Relaxed structures: P-4m2 AlInAs2(001) [zincblende (100)] on F-43m GaAs(100)

2 cells of AlInAs2(001) on 2 of GaAs(100), with [110] along [001]; the film is strained by −3.5% and −3.5% in the plane and +3.7% along its normal. The learned potential PET-MAD placed the film on the substrate, for up to three pairs of terminations. DFT then relaxed up to 6 Å on each side of the interface, with the rest of the substrate held and the rest of the film rigid, and the same atoms of each slab alone.

The interface (8 Al, 32 As, 16 Ga and 8 In atoms), relaxed in r2SCAN+rVV10:
64
Lattice="3.9949 3.9949 0 -3.9949 3.9949 0 0 0 57.6" pbc="T T F"
Ga -3.994 3.994 6.531
As -0.006 2.286 6.626
As -0.003 5.702 6.626
Ga 1.994 1.995 8.134
Ga 1.993 5.991 8.133
As -2 3.992 9.581
As 1.999 3.991 9.58
Ga 0 0 10.989
Ga 0 3.995 10.989
As 0 1.998 12.401
As 0 5.992 12.401
Ga -1.998 1.998 13.813
Ga 1.998 1.998 13.813
As -1.998 3.995 15.226
As 1.997 3.995 15.226
Ga 0 0 16.638
Ga 0 3.995 16.638
As 0 1.998 18.051
As 0 5.992 18.051
Ga -1.998 1.998 19.463
Ga 1.998 1.998 19.463
As -1.998 3.995 20.876
As 1.997 3.995 20.876
Ga 0 0.003 22.275
Ga 0 3.998 22.297
As -0.002 1.984 23.697
As -0.002 6.012 23.697
Ga -1.999 2.002 25.109
Ga 1.995 2.002 25.108
As -1.911 4 26.511
As 1.906 4 26.511
In -0.003 0.006 28.036
Ga -0.003 4.001 28.025
As -0.004 2.1 29.556
As -0.004 5.902 29.556
Al -2.002 2.004 30.962
Al 1.994 2.003 30.962
As -2.013 4.001 32.359
As 2.006 4.001 32.359
In -0.003 0.008 34.008
In -0.003 4.003 34.008
As -0.005 2.004 35.664
As -0.005 5.999 35.664
Al 1.993 2.001 37.065
Al 1.993 5.996 37.065
As -2.001 3.999 38.467
As 1.994 3.999 38.467
In -0.003 0.008 40.123
In -0.003 4.003 40.123
As -0.005 2.004 41.779
As -0.005 5.999 41.779
Al 1.993 2.001 43.181
Al 1.993 5.996 43.181
As -2.001 3.999 44.582
As 1.994 3.999 44.582
In -0.003 0.008 46.239
In -0.003 4.003 46.239
As 0 2.023 47.888
As 0 5.981 47.887
Al -1.998 2.007 49.314
Al 1.998 2.006 49.315
As -2.447 4.003 50.783
As 2.448 4.004 50.786
In 0.001 3.992 51.07

The strained slab of P-4m2 AlInAs2(001) [zincblende (100)] alone (8 Al, 16 As and 8 In atoms), relaxed in r2SCAN+rVV10:
32
Lattice="3.9949 3.9949 0 -3.9949 3.9949 0 0 0 35.84" pbc="T T F"
In -0.007 0.01 6.893
As -0.007 2.446 7.255
As -0.007 5.564 7.256
Al -2.004 2.007 8.735
Al 1.991 2.007 8.735
As -2.018 4.004 10.152
As 2.007 4.004 10.152
In -0.005 0.011 11.801
In -0.005 4.006 11.801
As -0.007 2.008 13.457
As -0.007 6.003 13.457
Al -2.003 2.004 14.859
Al 1.992 2.004 14.859
As -2.002 4.002 16.26
As 1.993 4.002 16.26
In -0.005 0.011 17.917
In -0.005 4.006 17.917
As -0.007 2.008 19.572
As -0.007 6.003 19.572
Al -2.003 2.004 20.974
Al 1.992 2.004 20.974
As -2.002 4.002 22.375
As 1.993 4.002 22.375
In -0.005 0.011 24.032
In -0.005 4.006 24.032
As -0.002 2.026 25.681
As -0.002 5.985 25.681
Al -2 2.011 27.107
Al 1.997 2.009 27.108
As -2.449 4.007 28.576
As 2.447 4.008 28.579
In -0.001 3.995 28.863

The interface (8 Al, 32 As, 16 Ga and 8 In atoms), relaxed in r2SCAN+rVV10:
64
Lattice="3.9949 3.9949 0 -3.9949 3.9949 0 0 0 60.48" pbc="T T F"
As 0.002 5.972 7.179
Ga -1.498 5.989 8.964
Ga 1.494 5.989 8.971
As -1.999 3.994 10.291
As 1.998 3.991 10.292
Ga 0 0.022 11.724
Ga -0.001 3.974 11.723
As 0 1.998 13.139
As 0 5.992 13.139
Ga -1.998 1.998 14.551
Ga 1.998 1.998 14.551
As -1.998 3.995 15.963
As 1.997 3.995 15.963
Ga 0 0 17.376
Ga 0 3.995 17.376
As 0 1.998 18.788
As 0 5.992 18.788
Ga -1.998 1.998 20.201
Ga 1.998 1.998 20.201
As -1.998 3.995 21.613
As 1.997 3.995 21.613
Ga 0 0 23.026
Ga 0 3.995 23.026
As -0.002 5.993 24.418
As -0.001 1.997 24.457
Ga -1.973 5.995 25.845
Ga 1.968 5.994 25.844
As -2 3.997 27.268
As 1.994 3.997 27.269
Ga -0.003 0.017 28.685
Ga -0.004 3.989 28.686
As -0.006 2.001 30.231
In -0.006 5.998 30.194
As -1.925 1.996 31.781
As 1.912 1.996 31.78
Al -2.006 3.993 33.197
Al 1.989 3.993 33.197
As -0.008 4.017 34.586
As -0.008 7.962 34.585
In -0.008 1.994 36.25
In -0.008 5.99 36.25
As 1.989 1.993 37.905
As 1.989 5.988 37.905
Al -2.01 3.991 39.307
Al 1.985 3.991 39.307
As -0.012 3.992 40.709
As 3.983 3.992 40.709
In -0.008 1.994 42.365
In -0.008 5.99 42.365
As 1.989 1.993 44.021
As 1.989 5.988 44.021
Al -2.01 3.991 45.422
Al 1.985 3.991 45.422
As -0.012 3.992 46.824
As 3.983 3.992 46.824
In -0.008 1.994 48.48
In -0.008 5.99 48.48
As -1.988 1.998 50.13
As 1.971 1.998 50.129
Al -2.005 3.996 51.556
Al 1.992 3.994 51.555
As -0.006 4.446 53.027
As -0.007 7.541 53.024
In -0.019 1.999 53.312
